Relaxed surfaces of Ag13Te (P-1)

Miller indices refer to the conventional cell with roughly a = 5.0 Å, b = 5.0 Å, c = 24.1 Å, alpha = 89.0°, beta = 90.9°, gamma = 60.4°. A slab's termination, or an adsorbate's site, needn't be the most stable one. Unless it was free, the lattice is the bulk crystal's, which may come from another functional.

A (001) slab (26 Ag and 2 Te atoms), relaxed in r2SCAN+rVV10:
28
Lattice="4.9683 0 0 -2.4499 4.3232 0 0 0 35.8762" pbc="T T F"
Te 0.686 1.13 7.224
Ag 3.172 2.576 7.346
Ag 2.332 1.136 9.692
Ag -0.12 2.597 9.687
Ag 2.348 4.04 9.685
Ag 3.166 2.581 12.018
Ag 0.696 4.019 12.019
Ag 0.669 1.137 12.069
Ag 3.967 1.124 14.396
Ag 1.504 2.572 14.396
Ag -0.97 4.001 14.395
Ag 2.304 1.112 16.758
Ag -0.164 2.55 16.757
Ag 2.332 3.997 16.754
Ag 0.639 1.098 19.122
Ag 3.135 2.544 19.119
Ag 0.668 3.982 19.118
Ag 3.942 1.094 21.481
Ag 1.468 2.523 21.48
Ag -0.995 3.97 21.48
Ag 2.302 3.958 23.807
Ag 2.276 1.075 23.857
Ag -0.194 2.514 23.859
Ag 0.624 1.054 26.191
Ag 3.092 2.498 26.189
Ag 0.639 3.958 26.184
Ag -0.2 2.518 28.531
Te 2.286 3.964 28.652

A (211) slab (130 Ag and 10 Te atoms), relaxed in r2SCAN+rVV10:
140
Lattice="8.6452 0 0 -3.5241 24.2994 0 0 0 28.0105" pbc="T T F"
Ag 1.157 4.889 7.396
Ag 3.982 4.876 7.417
Ag 6.934 4.694 7.48
Ag -0.306 7.147 7.894
Ag 2.632 7.209 7.881
Ag 5.515 7.183 7.861
Te 5.056 2.432 8.118
Ag 1.185 9.558 8.364
Ag 4.085 9.564 8.363
Ag 6.97 9.561 8.368
Ag -0.226 11.963 8.838
Ag 2.657 11.951 8.835
Ag 5.54 11.954 8.834
Ag -1.651 14.358 9.311
Ag 1.232 14.354 9.312
Ag 4.111 14.358 9.314
Te 4.215 23.589 9.44
Ag 7.231 2.291 9.764
Ag -0.263 4.959 9.827
Ag 2.639 4.967 9.841
Ag -0.2 16.762 9.792
Ag 2.678 16.762 9.79
Ag 5.575 16.765 9.793
Ag 5.522 4.922 9.874
Ag 1.194 7.41 10.342
Ag 4.088 7.373 10.344
Ag 4.144 19.143 10.27
Ag -1.617 19.192 10.285
Ag 1.24 19.174 10.278
Ag 6.951 7.363 10.354
Ag 2.706 21.54 10.705
Ag 4.161 2.545 10.787
Ag -0.243 9.808 10.83
Ag 2.655 9.818 10.825
Ag 5.529 9.811 10.829
Ag -3.035 21.587 10.781
Ag -0.162 21.597 10.811
Te 1.093 2.699 10.921
Ag 2.024 24.272 10.879
Ag -1.663 12.241 11.308
Ag 1.216 12.24 11.304
Ag 4.106 12.243 11.305
Ag -0.209 14.679 11.785
Ag 2.676 14.671 11.782
Ag 5.554 14.677 11.786
Ag 8.539 0.142 11.98
Te -0.327 24.272 12.214
Ag 1.215 5.262 12.319
Ag 4.061 5.255 12.281
Ag 6.997 5.265 12.291
Ag -1.641 17.111 12.273
Ag 1.246 17.107 12.27
Ag 4.122 17.111 12.271
Ag 2.684 19.583 12.733
Ag 5.566 19.563 12.745
Ag -0.234 7.675 12.817
Ag 2.651 7.681 12.796
Ag 5.533 7.708 12.806
Ag -0.187 19.544 12.758
Ag 1.285 22.045 13.225
Ag 4.122 21.997 13.239
Te 5.477 3.003 13.335
Ag 1.212 10.125 13.282
Ag 4.093 10.128 13.287
Ag 6.984 10.13 13.295
Ag -1.671 21.975 13.257
Ag -0.225 2.916 13.414
Ag -0.214 12.581 13.764
Ag 2.666 12.575 13.76
Ag 5.545 12.572 13.762
Ag 1.234 15.009 14.246
Ag 4.12 15.018 14.248
Ag -1.646 15.015 14.25
Ag 4.769 0.375 14.597
Te 7.713 0.287 14.675
Ag -0.192 17.465 14.729
Ag 2.681 17.46 14.716
Ag 5.572 17.462 14.723
Ag -0.265 5.544 14.785
Ag 2.691 5.615 14.754
Ag 5.544 5.592 14.771
Ag -1.631 19.908 15.215
Ag 1.254 19.915 15.194
Ag 4.133 19.882 15.204
Ag 1.207 8.046 15.252
Ag 4.1 8.027 15.265
Ag 6.981 8.007 15.277
Ag -0.226 10.483 15.74
Ag 2.661 10.479 15.738
Ag 5.543 10.479 15.74
Ag -3.041 22.335 15.729
Ag -0.195 22.328 15.691
Ag 2.669 22.325 15.719
Te 1.347 3.318 15.797
Ag 4.65 3.149 16.031
Ag -1.656 12.919 16.228
Ag 1.229 12.911 16.226
Ag 4.112 12.913 16.225
Ag 2.683 15.349 16.702
Ag 5.559 15.347 16.706
Ag -0.196 15.35 16.706
Te 3.452 0.591 17.09
Ag 7.642 3.318 17.132
Ag 0.383 0.745 17.223
Ag 1.182 5.993 17.2
Ag 4.055 6.003 17.229
Ag -1.635 17.772 17.185
Ag 1.263 17.781 17.18
Ag 4.136 17.779 17.182
Ag 6.959 6.05 17.306
Ag -0.22 8.416 17.732
Ag 2.637 8.398 17.725
Ag 5.521 8.447 17.741
Ag -0.174 20.179 17.668
Ag 2.714 20.227 17.656
Ag 5.577 20.217 17.666
Ag 4.143 22.668 18.137
Ag 5.958 1 18.246
Ag 1.22 10.828 18.218
Ag 4.09 10.824 18.218
Ag 6.987 10.828 18.22
Ag -1.619 22.623 18.17
Ag 1.283 22.631 18.183
Te 5.451 4.001 18.571
Ag -0.212 13.236 18.699
Ag 2.671 13.232 18.7
Ag 5.554 13.231 18.697
Ag -1.637 15.639 19.175
Ag 1.246 15.627 19.173
Ag 4.125 15.636 19.176
Ag -0.165 18.032 19.646
Ag 2.695 18.029 19.642
Ag 5.581 18.026 19.647
Te 8.134 0.859 19.892
Ag -1.612 20.381 20.13
Ag 1.326 20.443 20.116
Ag 4.15 20.407 20.15
Ag 2.731 22.896 20.53
Ag -2.962 22.714 20.593
Ag -0.137 22.701 20.614

A (-111) slab (130 Ag and 10 Te atoms), relaxed in r2SCAN+rVV10 with the first 68 atoms held:
140
Lattice="8.586 0 0 4.2968 24.1761 0 0 0 29.1714" pbc="T T F"
Ag 8.588 11.216 11.749
Ag 2.865 11.216 11.753
Ag 5.724 11.217 11.751
Ag 4.312 20.68 11.952
Ag 7.159 20.666 11.987
Ag 10.043 20.684 11.984
Ag 2.841 4.157 12.196
Ag 5.726 4.175 12.192
Ag 8.572 4.161 12.227
Ag 4.297 13.626 12.431
Ag 7.161 13.624 12.429
Ag 10.019 13.626 12.426
Ag 7.149 6.547 12.891
Ag 1.423 6.558 12.883
Ag 4.286 6.584 12.888
Ag 2.868 16.032 13.107
Ag 5.736 16.038 13.104
Ag 8.595 16.036 13.112
Ag 1.428 1.736 13.245
Te 4.28 1.846 13.236
Te 4.312 23.162 13.439
Ag 7.164 23.272 13.431
Ag 2.856 8.969 13.571
Ag 5.724 8.975 13.568
Ag 8.583 8.972 13.563
Ag 4.306 18.424 13.788
Ag 7.169 18.449 13.792
Ag 10.029 18.461 13.784
Ag 4.295 11.382 14.245
Ag 7.159 11.382 14.249
Ag 10.017 11.383 14.247
Ag 8.606 20.847 14.448
Ag 11.452 20.832 14.483
Ag 5.751 20.851 14.48
Ag 1.433 4.341 14.688
Ag 4.28 4.327 14.723
Ag 7.135 4.323 14.692
Ag 2.868 13.791 14.925
Ag 5.727 13.792 14.923
Ag 8.59 13.792 14.927
Ag 2.857 6.713 15.387
Ag 5.716 6.724 15.379
Ag 8.579 6.75 15.384
Ag 4.303 16.202 15.608
Ag 7.161 16.199 15.603
Ag 10.029 16.204 15.6
Ag 5.722 1.902 15.741
Te 8.573 2.012 15.732
Te 8.606 23.328 15.935
Ag 11.457 23.438 15.927
Ag 4.29 9.138 16.059
Ag 7.15 9.136 16.067
Ag 10.018 9.141 16.064
Ag 5.736 18.627 16.28
Ag 8.6 18.59 16.284
Ag 11.463 18.616 16.288
Ag 2.866 11.548 16.745
Ag 5.725 11.549 16.743
Ag 8.589 11.548 16.741
Ag 4.313 21.013 16.944
Ag 7.16 20.999 16.979
Ag 10.044 21.017 16.976
Ag 2.842 4.489 17.188
Ag 5.727 4.507 17.184
Ag 8.573 4.493 17.219
Ag 4.298 13.958 17.423
Ag 7.162 13.957 17.421
Ag 10.02 13.958 17.419
Ag 2.82 4.052 7.327
Ag 5.77 4.104 7.323
Ag 8.585 4.19 7.266
Te 4.381 1.749 7.938
Ag 1.462 6.419 7.948
Ag 4.289 6.445 7.916
Ag 7.129 6.438 7.948
Ag 2.859 8.78 8.608
Ag 5.725 8.785 8.604
Ag 8.589 8.768 8.604
Ag 4.294 11.143 9.262
Ag 7.157 11.137 9.267
Ag 10.022 11.137 9.265
Ag 1.403 4.019 9.719
Ag 7.154 4.032 9.725
Ag 4.261 4.054 9.758
Ag 2.865 13.508 9.944
Ag 5.731 13.506 9.942
Ag 8.592 13.505 9.943
Ag 2.725 1.437 10.252
Ag 2.853 6.416 10.419
Ag 5.717 6.423 10.41
Ag 8.58 6.467 10.412
Ag 5.577 1.64 10.583
Ag 4.303 15.89 10.62
Ag 7.162 15.889 10.612
Ag 10.028 15.891 10.614
Te 8.51 1.643 10.734
Te 8.357 22.861 10.785
Ag 4.291 8.826 11.078
Ag 7.143 8.829 11.088
Ag 10.024 8.832 11.085
Ag 5.732 18.291 11.299
Ag 8.599 18.259 11.301
Ag 11.465 18.29 11.297
Ag 10.863 23.379 11.663
Ag 2.022 1.795 17.509
Ag 1.421 6.884 17.874
Ag 4.286 6.915 17.87
Ag 7.154 6.883 17.873
Ag 5.743 16.345 18.084
Ag 8.594 16.348 18.093
Ag 11.447 16.342 18.086
Te 4.529 2.312 18.386
Te 4.376 23.531 18.438
Ag 2.858 9.283 18.557
Ag 5.724 9.285 18.559
Ag 8.583 9.284 18.552
Ag 7.308 23.533 18.588
Ag 4.306 18.706 18.76
Ag 7.168 18.751 18.762
Ag 10.033 18.758 18.752
Ag 10.161 23.737 18.919
Ag 4.294 11.668 19.229
Ag 7.155 11.667 19.23
Ag 10.02 11.666 19.228
Ag 5.731 21.142 19.446
Ag 8.624 21.119 19.414
Ag 11.482 21.155 19.452
Ag 2.864 14.036 19.906
Ag 5.729 14.037 19.905
Ag 8.591 14.031 19.909
Ag 4.297 16.406 20.568
Ag 7.16 16.389 20.567
Ag 10.026 16.394 20.564
Ag 5.757 18.736 21.224
Ag 11.424 18.755 21.223
Te 8.504 23.424 21.233
Ag 8.597 18.728 21.256
Ag 7.115 21.07 21.848
Ag 10.065 21.121 21.844
Ag 4.301 20.984 21.905

A (211) slab (130 Ag and 10 Te atoms), relaxed in r2SCAN+rVV10:
140
Lattice="8.6452 0 0 -3.5241 24.2994 0 0 0 26.1998" pbc="T T F"
Ag -0.265 14.147 7.273
Ag 2.619 14.13 7.274
Ag 5.503 14.133 7.275
Ag 1.184 4.916 7.567
Ag 4.015 4.931 7.573
Ag 6.971 4.759 7.656
Ag -1.72 16.534 7.738
Ag 1.177 16.533 7.741
Ag 4.048 16.526 7.743
Te -0.347 23.392 7.763
Ag 5.536 7.218 8.036
Ag -0.273 7.202 8.054
Ag 2.651 7.239 8.059
Te 5.02 2.477 8.275
Ag -0.281 18.897 8.269
Ag 2.596 18.915 8.274
Ag 5.467 18.906 8.28
Ag 1.197 9.586 8.559
Ag 4.093 9.58 8.57
Ag 6.977 9.584 8.563
Ag -1.777 21.285 8.768
Ag 1.163 21.318 8.772
Ag 4.016 21.275 8.798
Ag -0.237 11.967 9.047
Ag 5.53 11.957 9.05
Ag 2.649 11.957 9.053
Ag 7.303 2.522 9.746
Ag -1.688 14.378 9.685
Ag 1.191 14.373 9.686
Ag 4.072 14.376 9.683
Ag 2.681 4.981 10.013
Ag 5.564 4.958 10.048
Ag -0.192 5.063 10.003
Te 3.915 23.902 9.982
Ag -1.839 24.031 10.02
Ag -0.258 16.834 10.233
Ag 2.62 16.822 10.234
Ag 5.505 16.817 10.238
Ag 1.036 24.075 10.157
Ag 4.117 7.393 10.534
Ag 6.98 7.408 10.541
Ag 1.24 7.459 10.524
Ag -1.723 19.278 10.745
Ag 1.168 19.291 10.743
Ag 4.048 19.254 10.759
Ag 4.131 2.571 10.954
Ag 5.543 9.848 11.037
Ag -0.223 9.854 11.035
Ag 2.675 9.859 11.035
Te 1.088 2.649 11.091
Ag -0.307 21.714 11.271
Ag 2.561 21.722 11.287
Ag 5.476 21.704 11.284
Ag -1.663 12.27 11.579
Ag 1.215 12.268 11.58
Ag 4.105 12.275 11.582
Ag -0.235 14.718 12.143
Ag 2.653 14.708 12.145
Ag 5.527 14.706 12.146
Ag 0.271 0.067 12.533
Ag 4.131 5.244 12.458
Ag 7.059 5.248 12.463
Ag 1.283 5.278 12.469
Ag -1.689 17.156 12.694
Ag 1.204 17.155 12.691
Ag 4.079 17.165 12.698
Te 3.309 0.055 12.759
Ag -0.188 7.691 12.983
Ag 2.706 7.683 12.988
Ag 5.574 7.713 12.993
Ag -0.252 19.578 13.206
Ag 2.617 19.608 13.212
Ag 5.511 19.6 13.216
Te 5.538 2.937 13.441
Ag 1.243 10.126 13.501
Ag 4.119 10.136 13.508
Ag 7.012 10.135 13.506
Ag -0.069 2.925 13.667
Ag -1.737 22.042 13.737
Ag 1.191 22.047 13.742
Ag 4.04 22.012 13.731
Ag -0.205 12.585 14.054
Ag 2.67 12.583 14.054
Ag 5.557 12.573 14.057
Ag -1.66 15.021 14.621
Ag 1.218 15.016 14.618
Ag 4.107 15.023 14.619
Ag -0.154 5.586 14.916
Ag 2.762 5.569 14.912
Ag 5.63 5.577 14.929
Te 7.759 0.343 15.109
Ag 4.715 0.42 15.246
Ag -0.22 17.443 15.162
Ag 2.647 17.432 15.165
Ag 5.546 17.437 15.165
Ag 1.274 8.037 15.441
Ag 4.155 8 15.457
Ag 7.045 8.012 15.455
Ag 4.083 19.832 15.676
Ag -1.658 19.883 15.659
Ag 1.205 19.898 15.665
Ag 4.287 3.216 16.043
Ag -0.183 10.474 15.962
Ag 2.702 10.469 15.966
Ag 5.581 10.457 15.967
Ag 7.161 3.259 16.18
Te 1.407 3.389 16.218
Ag -3.131 22.228 16.197
Ag -0.242 22.333 16.152
Ag 2.641 22.31 16.187
Ag 1.544 0.469 16.453
Ag -1.634 12.913 16.515
Ag 1.25 12.915 16.517
Ag 4.131 12.917 16.514
Ag -0.208 15.334 17.15
Ag 2.674 15.334 17.147
Ag 5.559 15.323 17.153
Ag 1.306 6.015 17.402
Ag 4.16 5.973 17.428
Ag 7.1 6.006 17.432
Ag -1.655 17.707 17.636
Ag 1.23 17.711 17.63
Ag 4.125 17.705 17.641
Te 3.826 0.515 17.925
Ag -0.145 8.385 17.92
Ag 2.726 8.376 17.926
Ag 5.604 8.394 17.931
Ag 2.672 20.052 18.141
Ag 5.595 20.089 18.146
Ag -0.214 20.073 18.164
Te 5.67 3.899 18.437
Ag 1.274 10.765 18.456
Ag 4.146 10.758 18.459
Ag 7.042 10.756 18.462
Ag -1.649 22.532 18.544
Ag 1.308 22.36 18.627
Ag 4.138 22.374 18.633
Ag 5.587 13.144 18.927
Ag -0.18 13.158 18.925
Ag 2.704 13.161 18.926

A (12-3) slab (130 Ag and 10 Te atoms), relaxed in r2SCAN+rVV10:
140
Lattice="8.6466 0 0 -3.4894 25.3831 0 0 0 26.5583" pbc="T T F"
Te 3.861 22.141 7.426
Ag 1.184 3.084 8.338
Ag 6.996 3.086 8.34
Ag 4.009 2.976 8.404
Ag 2.637 5.44 8.415
Ag -0.281 5.472 8.407
Ag 5.483 5.465 8.389
Ag 1.165 7.894 8.464
Ag 4.036 7.895 8.466
Ag 6.924 7.899 8.469
Ag -0.294 10.344 8.518
Ag 2.591 10.347 8.516
Ag 5.47 10.342 8.516
Ag -1.747 12.796 8.565
Ag 1.136 12.795 8.569
Ag 4.018 12.804 8.565
Ag -0.319 15.259 8.625
Ag 2.555 15.255 8.619
Ag 5.452 15.261 8.621
Ag -1.772 17.726 8.687
Ag 1.099 17.728 8.691
Ag 3.984 17.697 8.682
Ag 2.49 20.174 8.74
Ag 5.422 20.155 8.68
Ag -0.365 20.188 8.791
Te 5.694 0.853 9.375
Ag -3.058 22.948 9.403
Te -0.295 23.209 9.587
Ag 2.699 23.257 9.702
Ag 3.132 0.766 10.433
Ag -0.283 3.625 10.705
Ag 2.615 3.613 10.722
Ag 5.479 3.624 10.733
Ag 1.167 6.137 10.783
Ag 4.048 6.086 10.802
Ag 6.927 6.096 10.795
Ag -0.289 8.589 10.847
Ag 2.609 8.591 10.847
Ag 5.48 8.579 10.847
Ag 1.152 11.068 10.896
Ag 4.035 11.068 10.893
Ag 6.909 11.068 10.896
Ag -0.303 13.548 10.943
Ag 2.587 13.556 10.942
Ag 5.459 13.559 10.942
Ag -1.752 16.039 11.003
Ag 1.131 16.034 11.001
Ag 4.011 16.056 10.998
Ag 2.546 18.561 11.039
Ag 5.447 18.564 11.028
Ag -0.312 18.531 11.058
Ag -1.768 21.033 11.117
Ag 3.993 21.033 11.101
Ag 1.122 21.113 11.102
Ag 6.839 1.431 11.942
Ag -1.742 23.922 11.918
Te 1.15 1.58 12.202
Te 3.962 23.931 12.178
Ag 4.037 4.344 13.078
Ag 6.956 4.338 13.074
Ag 1.178 4.373 13.085
Ag -0.278 6.81 13.168
Ag 2.617 6.838 13.157
Ag 5.49 6.856 13.161
Ag 1.157 9.321 13.206
Ag 4.04 9.335 13.213
Ag 6.933 9.333 13.21
Ag -0.286 11.833 13.253
Ag 2.592 11.835 13.251
Ag 5.473 11.827 13.251
Ag -1.739 14.321 13.308
Ag 1.139 14.324 13.306
Ag 4.028 14.329 13.307
Ag 2.567 16.824 13.348
Ag 5.46 16.821 13.346
Ag -0.303 16.835 13.353
Ag -1.763 19.318 13.401
Ag 1.132 19.346 13.39
Ag 4.01 19.3 13.397
Ag -0.325 21.784 13.474
Ag 2.544 21.818 13.484
Ag 5.464 21.812 13.48
Te 5.538 2.225 14.381
Te -0.296 24.576 14.357
Ag 2.596 2.234 14.64
Ag 2.661 24.726 14.616
Ag 2.622 5.123 15.441
Ag -0.269 5.043 15.456
Ag 5.507 5.123 15.457
Ag 1.166 7.625 15.5
Ag 4.053 7.593 15.531
Ag 6.954 7.596 15.52
Ag -0.277 10.122 15.558
Ag 2.606 10.117 15.556
Ag 5.49 10.101 15.56
Ag 1.156 12.608 15.616
Ag 4.042 12.597 15.616
Ag 6.913 12.6 15.616
Ag -0.299 15.089 15.663
Ag 2.591 15.088 15.663
Ag 5.466 15.089 15.665
Ag -1.755 17.566 15.711
Ag 1.142 17.567 15.711
Ag 4.02 17.577 15.711
Ag -0.314 20.019 15.775
Ag 2.573 20.06 15.763
Ag 5.452 20.07 15.757
Ag -1.761 22.544 15.836
Ag 4.021 22.532 15.825
Ag 1.136 22.531 15.854
Ag 1.211 0.007 16.125
Ag 6.801 2.9 16.856
Te 1.148 2.947 16.971
Ag 3.912 3.208 17.155
Te 3.806 25.303 17.183
Ag 1.218 5.968 17.767
Ag 7.01 5.982 17.818
Ag 4.078 6.001 17.878
Ag -0.245 8.428 17.868
Ag 2.626 8.43 17.872
Ag 5.516 8.46 17.876
Ag 1.173 10.897 17.934
Ag 4.048 10.895 17.937
Ag 6.945 10.901 17.939
Ag -0.282 13.361 17.99
Ag 2.6 13.36 17.994
Ag 5.482 13.352 17.994
Ag -1.737 15.81 18.043
Ag 1.147 15.812 18.04
Ag 4.031 15.814 18.042
Ag -0.311 18.262 18.094
Ag 2.577 18.258 18.089
Ag 5.464 18.261 18.092
Ag -1.784 20.716 18.144
Ag 1.134 20.684 18.151
Ag 4.017 20.691 18.169
Ag -0.33 23.072 18.221
Ag 2.504 23.07 18.219
Ag -3.155 23.18 18.155
Te 5.639 4.015 19.133

A (12-1) slab (130 Ag and 10 Te atoms), relaxed in r2SCAN+rVV10 with the first 56 atoms held:
140
Lattice="8.6466 0 0 -3.5287 24.3001 0 0 0 28.06" pbc="T T F"
Ag -1.691 14.42 11.833
Ag 1.187 14.42 11.832
Ag 4.07 14.419 11.835
Ag -0.254 4.957 12.132
Ag 2.659 4.956 12.142
Ag 5.532 4.976 12.16
Ag -1.66 24.11 12.341
Ag -0.251 16.866 12.376
Ag 2.626 16.862 12.371
Ag 5.514 16.859 12.371
Te 4.098 24.002 12.363
Ag 1.203 7.414 12.679
Ag 4.083 7.377 12.685
Ag 6.972 7.389 12.685
Ag -1.697 19.308 12.909
Ag 1.192 19.32 12.909
Ag 4.073 19.283 12.915
Te 1.177 2.696 13.232
Ag -0.239 9.838 13.224
Ag 2.649 9.835 13.223
Ag 5.526 9.832 13.218
Ag 6.935 2.587 13.253
Ag -0.257 21.721 13.434
Ag -3.117 21.741 13.462
Ag 2.616 21.741 13.452
Ag -1.68 12.277 13.761
Ag 1.206 12.278 13.759
Ag 4.089 12.278 13.762
Ag -0.234 14.719 14.301
Ag 2.652 14.72 14.299
Ag 5.53 14.719 14.298
Ag 1.229 5.276 14.626
Ag 4.089 5.256 14.598
Ag 7.002 5.255 14.607
Te 3.323 0.001 14.828
Ag 6.212 0.11 14.807
Ag -1.677 17.162 14.837
Ag 1.211 17.159 14.836
Ag 4.092 17.165 14.842
Ag 5.546 7.714 15.145
Ag -0.221 7.677 15.151
Ag 2.669 7.689 15.151
Ag -0.231 19.583 15.381
Ag 2.646 19.608 15.375
Ag 5.535 19.62 15.375
Ag 2.631 2.887 15.719
Te 5.52 2.995 15.697
Ag 1.222 10.131 15.684
Ag 4.104 10.138 15.689
Ag 6.992 10.135 15.689
Ag -1.687 22.041 15.918
Ag 1.226 22.04 15.928
Ag 4.086 22.021 15.9
Ag -0.215 12.577 16.228
Ag 2.663 12.577 16.227
Ag 5.549 12.578 16.225
Ag 5.475 4.699 7.244
Ag -0.338 4.616 7.291
Ag 2.624 4.566 7.321
Ag 1.171 6.987 7.743
Ag 4.015 6.964 7.781
Ag 6.956 6.99 7.763
Te 1.018 2.278 8.051
Ag -0.264 9.358 8.296
Ag 2.625 9.357 8.298
Ag 5.495 9.353 8.291
Ag -1.699 11.744 8.824
Ag 1.183 11.745 8.82
Ag 4.064 11.751 8.824
Ag -0.261 14.146 9.356
Ag 2.622 14.144 9.352
Ag 5.506 14.14 9.357
Ag 1.17 4.691 9.728
Ag 4.042 4.698 9.69
Ag 6.921 4.729 9.678
Ag -1.711 16.544 9.887
Ag 1.18 16.548 9.889
Ag 4.058 16.543 9.892
Te -0.44 23.47 9.877
Ag -0.254 7.121 10.232
Ag 2.614 7.116 10.233
Ag 5.504 7.17 10.223
Ag -0.274 18.932 10.425
Ag 5.479 18.947 10.431
Ag 2.602 18.957 10.426
Ag 2.471 2.133 10.533
Ag 8.217 2.257 10.489
Te 5.35 2.426 10.824
Ag 1.187 9.562 10.759
Ag 4.062 9.562 10.762
Ag 6.961 9.568 10.761
Ag -1.78 21.329 10.945
Ag 1.157 21.361 10.927
Ag 4.013 21.329 10.987
Ag -0.248 11.992 11.298
Ag 2.63 11.991 11.297
Ag 5.513 11.989 11.297
Ag 1.234 24.039 12.085
Ag -0.262 2.958 15.975
Ag -1.659 15.006 16.763
Ag 1.219 15.005 16.762
Ag 4.105 15.008 16.763
Ag -0.186 5.636 17.133
Ag 2.752 5.668 17.115
Ag 5.605 5.668 17.073
Te 7.797 0.271 17.236
Ag -0.215 17.435 17.301
Ag 2.658 17.429 17.299
Ag 5.556 17.435 17.298
Ag 2.03 0.564 17.527
Ag 4.93 0.44 17.571
Ag 4.139 8.05 17.629
Ag 7.016 8.04 17.634
Ag 1.246 8.065 17.635
Ag 4.114 19.827 17.837
Ag -1.642 19.881 17.827
Ag 1.225 19.876 17.828
Te 1.412 3.527 18.183
Ag -0.208 10.449 18.171
Ag 2.682 10.453 18.173
Ag 5.561 10.454 18.168
Ag -0.198 22.305 18.332
Ag -3.07 22.299 18.37
Ag 2.698 22.268 18.382
Ag -1.65 12.853 18.708
Ag 1.233 12.851 18.704
Ag 4.112 12.857 18.703
Ag 5.554 15.246 19.236
Ag -0.211 15.252 19.24
Ag 2.671 15.253 19.236
Ag -1.653 17.639 19.762
Ag 1.235 17.639 19.764
Ag 4.123 17.644 19.769
Te 3.482 0.419 20.009
Ag -0.199 20.01 20.317
Ag 2.662 20.007 20.297
Ag 5.604 20.033 20.279
Ag -1.652 22.431 20.739
Ag 4.144 22.298 20.816
Ag 1.31 22.381 20.768

A (21-1) slab (130 Ag and 10 Te atoms), relaxed in r2SCAN+rVV10:
140
Lattice="8.6452 0 0 -3.5644 24.209 0 0 0 26.497" pbc="T T F"
Ag 6.875 3.48 7.445
Ag 1.087 3.689 7.391
Ag 3.912 3.674 7.413
Ag -0.229 15.32 7.398
Ag 2.651 15.313 7.397
Ag 5.548 15.312 7.398
Te 5.029 1.163 7.628
Ag 1.178 10.568 7.835
Ag 4.062 10.561 7.835
Ag 6.945 10.567 7.841
Ag -0.374 5.827 8.287
Ag 2.559 5.887 8.289
Ag 5.446 5.863 8.267
Ag -1.655 17.598 8.31
Ag 1.21 17.581 8.3
Ag 4.113 17.554 8.288
Te 4.171 22.058 8.306
Ag -0.254 12.838 8.728
Ag 2.635 12.837 8.711
Ag 5.503 12.836 8.719
Ag 7.224 0.729 9.199
Ag 1.112 8.107 9.192
Ag 4.013 8.11 9.203
Ag 6.897 8.106 9.202
Ag 2.673 19.806 9.194
Ag -0.198 19.828 9.296
Ag 5.57 19.839 9.268
Ag -0.325 3.344 9.806
Ag 5.454 3.309 9.837
Ag 2.567 3.359 9.815
Ag -1.679 15.088 9.809
Ag 1.209 15.088 9.808
Ag 4.085 15.097 9.806
Ag 1.952 22.465 9.804
Ag 4.11 0.786 10.265
Ag -0.276 10.386 10.258
Ag 2.603 10.377 10.252
Ag 5.487 10.38 10.256
Te 1.058 0.906 10.463
Ag 4.016 5.639 10.749
Ag 6.884 5.628 10.761
Ag 1.119 5.683 10.758
Ag -0.226 17.399 10.789
Ag 5.527 17.427 10.781
Ag 2.649 17.452 10.779
Ag 4.925 22.399 10.97
Te -0.372 22.148 11.144
Ag -1.699 12.669 11.274
Ag 1.183 12.664 11.27
Ag 4.064 12.673 11.271
Ag -0.314 7.939 11.731
Ag 2.586 7.939 11.73
Ag 5.461 7.93 11.731
Ag 4.086 19.728 11.746
Ag 1.243 19.76 11.744
Ag -1.707 19.689 11.763
Ag 1.138 3.184 12.294
Ag 3.99 3.175 12.252
Ag 6.92 3.186 12.265
Ag -0.239 14.979 12.282
Ag 2.638 14.98 12.27
Ag 5.525 14.974 12.275
Ag 1.159 10.218 12.733
Ag 4.043 10.223 12.735
Ag 6.92 10.222 12.74
Te 5.414 0.745 12.859
Ag 8.342 0.654 12.935
Ag -0.31 5.459 13.239
Ag 2.577 5.464 13.223
Ag 5.454 5.483 13.236
Ag -1.678 17.277 13.274
Ag 1.209 17.282 13.258
Ag 4.091 17.258 13.261
Te 4.131 21.996 13.638
Ag 1.203 22.087 13.562
Ag -0.259 12.523 13.764
Ag 2.624 12.519 13.757
Ag 5.501 12.518 13.762
Ag 1.139 7.762 14.215
Ag 4.019 7.767 14.222
Ag 6.906 7.761 14.227
Ag -0.238 19.557 14.203
Ag 2.624 19.555 14.232
Ag 5.554 19.566 14.245
Ag 2.606 3.053 14.734
Ag -0.344 2.981 14.753
Ag 5.459 3.013 14.751
Ag -1.686 14.803 14.767
Ag 1.213 14.802 14.766
Ag 4.083 14.811 14.766
Ag -0.284 10.077 15.227
Ag 2.598 10.072 15.223
Ag 5.481 10.068 15.226
Te 1.271 0.593 15.353
Ag 4.62 0.342 15.527
Ag 1.125 5.342 15.708
Ag 4.017 5.314 15.716
Ag 6.895 5.29 15.718
Ag -0.22 17.058 15.739
Ag 2.661 17.114 15.736
Ag 5.529 17.102 15.748
Te -0.159 21.835 16.034
Ag -1.704 12.364 16.245
Ag 1.176 12.355 16.239
Ag 4.058 12.361 16.241
Ag -3.211 21.956 16.232
Ag 7.593 0.276 16.693
Ag 5.459 7.645 16.691
Ag -0.31 7.653 16.689
Ag 2.578 7.653 16.688
Ag -1.668 19.383 16.682
Ag 1.224 19.397 16.691
Ag 4.091 19.433 16.66
Ag 1.097 2.913 17.201
Ag 3.974 2.902 17.229
Ag 6.871 2.935 17.303
Ag -0.213 14.634 17.305
Ag 2.647 14.635 17.295
Ag 5.531 14.632 17.294
Ag 2.321 22.012 17.298
Ag 1.153 9.903 17.769
Ag 4.041 9.905 17.778
Ag 6.909 9.904 17.786
Te 5.373 0.683 18.191
Ag 2.554 5.143 18.187
Ag -0.311 5.16 18.197
Ag 5.432 5.187 18.209
Ag -1.66 16.854 18.208
Ag 1.273 16.914 18.21
Ag 4.099 16.878 18.23
Ag -0.279 12.173 18.662
Ag 2.6 12.174 18.656
Ag 5.482 12.18 18.662
Te 4.516 21.579 18.869
Ag 1.128 7.422 19.099
Ag 3.997 7.429 19.099
Ag 6.893 7.428 19.1
Ag -0.188 19.052 19.106
Ag 5.632 19.067 19.084
Ag 2.669 19.261 19.052
